Relaxed structures: Fm-3m Al(110) on P6/mmm ThNi2(10-10)

4 cells of Al(110) on 3 of ThNi2(10-10), with [001] along [1-210]; the film is strained by +2.2% and +0.2% in the plane and −0.8% along its normal. The learned potential PET-MAD placed the film on the substrate, for up to three pairs of terminations. DFT then relaxed up to 6 Å on each side of the interface, with the rest of the substrate held and the rest of the film rigid, and the same atoms of each slab alone.

The interface (Al36Ni24Th12), relaxed in r2SCAN+rVV10:
72
Lattice="0 4.0658 0 -11.2762 0 0 0 0 38.4" pbc="T T F"
Th -11.268 0.002 6.911
Th -7.509 0.002 6.911
Th -3.751 0.002 6.911
Ni -9.395 2.026 7.56
Ni -5.636 2.026 7.56
Ni -1.878 2.026 7.56
Ni -9.393 4.058 8.941
Ni -5.634 4.058 8.941
Ni -1.876 4.058 8.941
Th -7.52 2.029 10.184
Th -3.762 2.029 10.184
Th -0.003 2.029 10.184
Ni -9.401 4.065 11.297
Ni -5.642 4.065 11.297
Ni -1.883 4.065 11.297
Ni -9.397 2.033 12.455
Ni -5.638 2.033 12.455
Ni -1.879 2.033 12.455
Th -7.518 0 13.629
Th -3.759 0 13.629
Th 0 0 13.629
Ni -5.638 2.034 14.739
Ni -9.488 2.028 14.82
Ni -1.786 2.024 14.82
Ni -5.634 0 15.86
Ni -9.591 4.06 15.988
Ni -1.679 4.055 15.988
Th -7.51 2.012 17.06
Th -3.757 2.012 17.06
Th -11.271 2.008 17.71
Ni -5.631 4.033 18.145
Ni -9.091 4.034 18.252
Ni -2.173 4.035 18.254
Ni -5.631 2 19.529
Ni -8.665 2 19.652
Ni -2.597 2 19.652
Al -7.131 4.033 20.035
Al -4.13 4.033 20.036
Al -9.881 4.032 20.439
Al -1.377 4.033 20.439
Al -11.263 2 21.73
Al -5.623 1.998 21.845
Al -8.394 1.999 21.931
Al -2.853 1.999 21.933
Al -7.015 4.032 23.201
Al -4.234 4.032 23.201
Al -9.857 4.032 23.252
Al -1.392 4.032 23.252
Al -11.263 1.999 24.622
Al -8.448 1.999 24.665
Al -5.625 1.999 24.663
Al -2.802 1.999 24.666
Al -9.854 4.032 26.089
Al -7.035 4.032 26.089
Al -4.216 4.032 26.089
Al -1.397 4.032 26.089
Al -11.264 1.997 27.516
Al -8.444 1.997 27.516
Al -5.625 1.997 27.516
Al -2.806 1.997 27.516
Al -9.854 4.031 28.866
Al -7.035 4.031 28.866
Al -4.216 4.031 28.866
Al -1.397 4.031 28.866
Al -11.267 1.998 30.334
Al -8.448 1.998 30.334
Al -5.629 1.998 30.334
Al -2.81 1.998 30.334
Al -9.857 4.029 31.617
Al -7.038 4.029 31.617
Al -4.219 4.029 31.617
Al -1.4 4.029 31.617

The strained slab of Fm-3m Al(110) alone (Al36), relaxed in r2SCAN+rVV10:
36
Lattice="0 4.0658 0 -11.2762 0 0 0 0 25.6" pbc="T T F"
Al -9.848 4.032 7.168
Al -7.029 4.032 7.168
Al -4.21 4.032 7.167
Al -1.391 4.032 7.168
Al -11.258 1.999 8.456
Al -8.439 1.999 8.456
Al -5.62 1.999 8.456
Al -2.801 1.999 8.456
Al -9.848 4.032 9.936
Al -7.029 4.032 9.936
Al -4.21 4.032 9.936
Al -1.391 4.032 9.936
Al -11.258 1.999 11.328
Al -8.439 1.999 11.328
Al -5.62 1.999 11.328
Al -2.8 1.999 11.328
Al -9.848 4.032 12.793
Al -7.029 4.032 12.793
Al -4.21 4.032 12.793
Al -1.391 4.032 12.793
Al -11.258 1.998 14.22
Al -8.439 1.998 14.22
Al -5.62 1.998 14.22
Al -2.801 1.998 14.22
Al -9.848 4.031 15.57
Al -7.029 4.031 15.57
Al -4.21 4.031 15.57
Al -1.391 4.031 15.57
Al -11.261 1.999 17.037
Al -8.442 1.999 17.037
Al -5.623 1.999 17.037
Al -2.804 1.999 17.037
Al -9.851 4.029 18.32
Al -7.032 4.029 18.32
Al -4.213 4.029 18.32
Al -1.394 4.029 18.32

The interface (Al36Ni24Th12), relaxed in r2SCAN+rVV10:
72
Lattice="0 4.0658 0 -11.2762 0 0 0 0 38.4" pbc="T T F"
Ni -9.408 4.034 6.568
Ni -5.649 4.034 6.568
Ni -1.891 4.034 6.568
Th -11.274 2.016 7.618
Th -7.516 2.016 7.618
Th -3.757 2.016 7.618
Ni -9.395 4.058 8.824
Ni -5.636 4.058 8.824
Ni -1.877 4.058 8.824
Ni -9.395 2.027 9.945
Ni -5.637 2.027 9.945
Ni -1.878 2.027 9.945
Th -7.518 4.063 11.16
Th -3.759 4.063 11.16
Th 0 4.063 11.16
Ni -9.397 2.033 12.283
Ni -5.638 2.033 12.283
Ni -1.879 2.033 12.283
Ni -9.397 0 13.456
Ni -5.638 0 13.456
Ni -1.879 0 13.456
Th -11.246 2.036 14.647
Th -3.788 2.036 14.647
Th -7.517 2.066 14.705
Ni -9.351 0.041 15.836
Ni -5.681 0.04 15.836
Ni -1.877 4.045 15.764
Ni -1.876 2.01 17.152
Ni -9.373 2.078 17.42
Ni -5.657 2.078 17.421
Th -3.743 4.044 17.902
Th -0.01 4.044 17.904
Th -7.515 0.119 17.976
Ni -1.873 1.952 19.82
Ni -10.397 1.938 19.887
Ni -4.626 1.939 19.887
Al -9.059 3.958 20.723
Al -5.964 3.958 20.721
Al -3.215 3.973 20.854
Al -0.531 3.973 20.856
Al -7.511 1.929 22.039
Al -10.309 1.939 22.253
Al -4.712 1.939 22.252
Al -1.873 1.941 22.251
Al -8.894 3.973 23.564
Al -6.127 3.973 23.563
Al -3.288 3.973 23.617
Al -0.457 3.973 23.618
Al -10.305 1.943 25.019
Al -7.51 1.943 24.998
Al -4.717 1.943 25.018
Al -1.873 1.943 25.028
Al -8.92 3.974 26.459
Al -6.101 3.974 26.459
Al -3.282 3.974 26.459
Al -0.463 3.974 26.459
Al -10.33 1.94 27.887
Al -7.511 1.94 27.887
Al -4.692 1.94 27.887
Al -1.873 1.94 27.887
Al -8.921 3.974 29.237
Al -6.101 3.974 29.237
Al -3.282 3.974 29.237
Al -0.463 3.974 29.237
Al -10.333 1.941 30.704
Al -7.514 1.941 30.704
Al -4.695 1.941 30.704
Al -1.876 1.941 30.704
Al -8.924 3.972 31.987
Al -6.104 3.972 31.987
Al -3.285 3.972 31.987
Al -0.466 3.972 31.987
